Relaxed surfaces of AgAsS2 (C2/c)

Miller indices refer to the conventional cell with roughly a = 15.2 Å, b = 7.8 Å, c = 17.2 Å, beta = 101.2°. A slab's termination, or an adsorbate's site, needn't be the most stable one. Unless it was free, the lattice is the bulk crystal's, which may come from another functional.

A (001) slab (12 Ag, 12 As and 24 S atoms), relaxed in r2SCAN+rVV10:
48
Lattice="7.788 0 0 -3.894 7.5759 0 0 0 28.8517" pbc="T T F"
S 3.368 4.634 7.166
As 4.792 2.862 7.354
As -3.024 6.425 7.375
S 3.165 1.321 7.547
S 7.061 0.389 7.666
S -0.255 4.628 7.813
Ag 0.935 2.445 7.928
Ag 0.907 6.842 7.954
S 5.229 2.838 9.641
S -2.595 6.365 9.655
As -1.065 4.616 9.899
Ag 3.02 0.809 10.086
Ag 6.971 0.877 10.318
As 2.883 4.607 10.48
S 1.405 6.394 10.732
S 1.359 2.837 10.843
S 3.712 4.655 12.553
S 3.245 0.394 12.664
Ag 4.882 2.473 12.88
Ag -2.907 6.831 12.937
S -0.651 1.326 12.964
As 0.966 6.449 13.016
As 0.966 2.891 13.128
S -0.479 4.677 13.202
S 4.373 2.899 15.65
As 2.928 4.685 15.724
As 2.928 1.127 15.835
Ag 6.801 0.745 15.915
S 4.545 6.25 15.887
Ag -0.988 5.103 15.972
S 0.649 7.182 16.187
S 0.182 2.921 16.299
S 2.535 4.739 18.009
S 2.489 1.182 18.12
As 1.011 2.969 18.372
Ag -3.077 6.699 18.534
Ag 0.874 6.767 18.766
As 4.959 2.96 18.952
S 6.489 1.211 19.197
S -1.335 4.738 19.21
Ag 2.987 0.734 20.897
Ag 2.959 5.131 20.923
S 4.149 2.948 21.038
S -3.167 7.187 21.185
S 0.729 6.255 21.305
As 6.918 1.151 21.477
As -0.898 4.714 21.498
S 0.526 2.942 21.686

A (101) slab (36 Ag, 36 As and 72 S atoms), relaxed in r2SCAN+rVV10 with the first 80 atoms held:
144
Lattice="7.788 0 0 0 24.9544 0 0 0 31.2517" pbc="T T F"
Ag 2.96 1.64 11.534
S 6.455 6.523 11.511
Ag 0.934 14.117 11.534
S 5.227 19.001 11.511
S 0.706 2.726 12.066
As 6.857 10.767 12.119
S 3.188 15.203 12.066
As 4.825 23.244 12.119
S 2.666 5.848 12.316
S 1.228 18.325 12.316
Ag 2.955 10.897 12.553
Ag 0.939 23.374 12.553
S 4.594 3.245 12.886
As 4.988 7.71 12.889
S 7.088 15.722 12.886
As 6.694 20.187 12.889
As 1.094 7.371 13.247
As 2.8 19.848 13.247
S 0.7 11.836 13.25
S 3.194 24.313 13.25
Ag 6.849 4.184 13.583
Ag 4.833 16.661 13.583
S 6.56 9.233 13.82
S 5.122 21.71 13.82
As 2.963 4.314 14.016
As 0.931 16.791 14.016
S 4.6 12.355 14.07
S 7.082 24.832 14.07
Ag 4.828 0.964 14.602
S 2.561 8.558 14.625
Ag 6.854 13.441 14.602
S 1.333 21.035 14.625
S 0.268 6.007 14.808
S 3.626 18.484 14.808
As 0.949 1.154 14.895
As 2.945 13.631 14.895
S 4.38 5.558 15.337
S 7.303 18.035 15.337
Ag 0.86 10.334 15.626
Ag 4.904 10.334 15.626
Ag 3.034 22.812 15.626
Ag 6.778 22.812 15.626
S 7.303 2.634 15.914
S 4.38 15.111 15.914
S 3.626 2.185 16.444
As 2.945 7.037 16.357
S 0.268 14.662 16.444
As 0.949 19.514 16.357
S 2.561 12.111 16.627
S 1.333 24.588 16.627
Ag 6.854 7.227 16.65
Ag 4.828 19.704 16.65
As 0.931 3.877 17.235
S 4.6 8.313 17.182
As 2.963 16.355 17.235
S 7.082 20.791 17.182
S 6.56 11.436 17.432
S 5.122 23.913 17.432
Ag 4.833 4.007 17.669
Ag 6.849 16.485 17.669
As 2.8 0.82 18.005
S 0.7 8.833 18.002
As 1.094 13.298 18.005
S 3.194 21.31 18.002
As 6.694 0.482 18.363
S 7.088 4.946 18.366
As 4.988 12.959 18.363
S 4.594 17.424 18.366
Ag 2.955 9.772 18.699
Ag 0.939 22.249 18.699
S 1.228 2.344 18.936
S 2.666 14.821 18.936
As 6.857 9.902 19.132
As 4.825 22.379 19.132
S 3.188 5.466 19.186
S 0.706 17.943 19.186
S 5.227 1.668 19.741
Ag 0.934 6.552 19.718
S 6.455 14.145 19.741
Ag 2.96 19.029 19.718
S 6.458 0.155 7.112
S 5.224 12.632 7.112
S 3.15 10.086 7.769
S 0.744 22.563 7.769
As 5.025 1.628 8.029
As 6.657 14.105 8.029
Ag 1.269 11.322 8.691
Ag 2.625 23.799 8.691
As 4.822 11.139 8.787
As 6.86 23.617 8.787
S 0.876 6.652 9.001
S 3.018 19.129 9.001
S 6.598 2.87 9.268
S 5.084 15.347 9.268
Ag 2.734 8.239 9.512
Ag 1.16 20.716 9.512
S 4.165 0.424 9.696
As 6.965 7.908 9.7
S 7.517 12.902 9.696
As 4.717 20.385 9.7
S 3.433 12.446 10.151
S 0.461 24.923 10.151
Ag 0.889 4.758 10.629
Ag 3.005 17.236 10.629
Ag 5.446 4.396 10.818
S 0.459 9.503 10.78
Ag 6.236 16.873 10.818
S 3.435 21.98 10.78
As 6.855 1.464 11.118
As 4.827 13.941 11.118
S 4.226 9.093 11.337
S 7.456 21.57 11.337
S 4.226 11.576 19.915
S 7.456 24.053 19.915
As 4.827 6.728 20.134
As 6.855 19.205 20.134
Ag 6.236 3.796 20.434
Ag 5.446 16.273 20.434
S 0.459 11.166 20.471
S 3.435 23.643 20.471
Ag 3.005 3.433 20.622
Ag 0.889 15.91 20.622
S 3.433 8.223 21.101
S 0.461 20.7 21.101
As 4.717 0.284 21.552
S 7.517 7.767 21.555
As 6.965 12.761 21.552
S 4.165 20.244 21.555
Ag 2.734 12.43 21.74
Ag 1.16 24.907 21.74
S 5.084 5.321 21.984
S 6.598 17.799 21.984
S 3.018 1.54 22.251
S 0.876 14.017 22.251
As 4.822 9.529 22.465
As 6.86 22.007 22.465
Ag 1.269 9.347 22.561
Ag 2.625 21.824 22.561
As 6.657 6.563 23.222
As 5.025 19.041 23.222
S 3.15 10.583 23.483
S 0.744 23.06 23.483
S 5.224 8.037 24.14
S 6.458 20.514 24.14

A (001) slab (24 Ag, 24 As and 48 S atoms), relaxed in r2SCAN+rVV10 with the first 48 atoms held:
96
Lattice="7.788 0 0 -3.894 7.5759 0 0 0 45.7032" pbc="T T F"
S 4.38 2.905 15.626
Ag 6.854 0.787 15.785
As 2.963 4.714 15.76
As 2.945 1.125 15.873
S -3.194 6.266 15.873
Ag -0.939 5.102 15.992
S 0.706 7.202 16.126
S 0.268 2.931 16.32
S 2.666 4.731 18.05
S 2.561 1.173 18.177
As 1.094 2.979 18.393
Ag -3.034 6.763 18.639
Ag 1.01 6.763 18.639
As 4.988 2.97 18.885
S -1.333 4.776 19.1
S 6.56 1.219 19.227
S 4.162 3.018 20.958
S 0.706 6.323 21.151
Ag 2.955 0.847 21.285
As -0.949 4.824 21.404
S -3.194 7.259 21.405
As 6.857 1.236 21.517
Ag 2.96 5.163 21.492
S 0.486 3.045 21.652
S 3.408 1.278 24.052
As 4.825 3.087 24.186
Ag -2.96 6.736 24.211
S 3.194 4.639 24.298
As 0.949 7.074 24.299
Ag 0.939 3.476 24.418
S -0.706 5.576 24.552
S -0.268 1.304 24.746
S 5.122 3.104 26.476
S 1.333 7.122 26.603
As 6.694 1.352 26.818
Ag -1.01 5.136 27.064
Ag 3.034 5.136 27.064
As 2.8 1.344 27.311
S 1.333 3.15 27.526
S -2.666 7.168 27.653
S 3.626 1.392 29.383
S -0.706 4.696 29.577
Ag 0.939 6.796 29.711
As 0.949 3.198 29.83
S 3.194 5.633 29.831
Ag 4.828 3.536 29.918
As -2.963 7.185 29.943
S -0.486 1.418 30.077
S 3.351 4.627 7.153
As 4.77 2.853 7.349
As -3.042 6.42 7.363
S 7.04 0.384 7.642
S 3.142 1.316 7.551
S -0.276 4.625 7.813
Ag 0.91 2.441 7.924
Ag 0.891 6.835 7.945
S 5.211 2.836 9.637
S -2.623 6.362 9.643
As -1.088 4.618 9.899
Ag 2.996 0.798 10.091
Ag 6.953 0.877 10.297
As 2.866 4.605 10.466
S 1.39 6.394 10.72
S 1.336 2.831 10.834
S 3.703 4.648 12.534
S 3.228 0.384 12.668
Ag 4.868 2.463 12.856
S -0.658 1.326 12.966
As 0.96 6.449 13.008
As 0.969 2.887 13.118
Ag -2.916 6.813 13.051
S -0.477 4.671 13.211
S 0.477 7.228 32.492
As 2.925 1.435 32.585
S 4.552 2.997 32.737
Ag 2.916 5.085 32.652
As -0.96 5.449 32.696
Ag 6.814 1.86 32.847
S 0.666 3.939 33.036
S -3.703 7.25 33.169
S 2.558 1.492 34.869
S -1.39 5.504 34.983
As -2.866 7.294 35.237
Ag 4.729 3.446 35.406
Ag 0.898 3.525 35.612
As 1.088 7.28 35.804
S 6.471 1.486 36.066
S 2.623 5.536 36.06
Ag 2.984 1.882 37.779
Ag -0.891 5.064 37.758
S 0.276 7.273 37.89
S 4.642 3.939 38.062
S 0.752 3.007 38.152
As 3.042 5.479 38.34
As 6.912 1.47 38.355
S -3.351 7.272 38.55
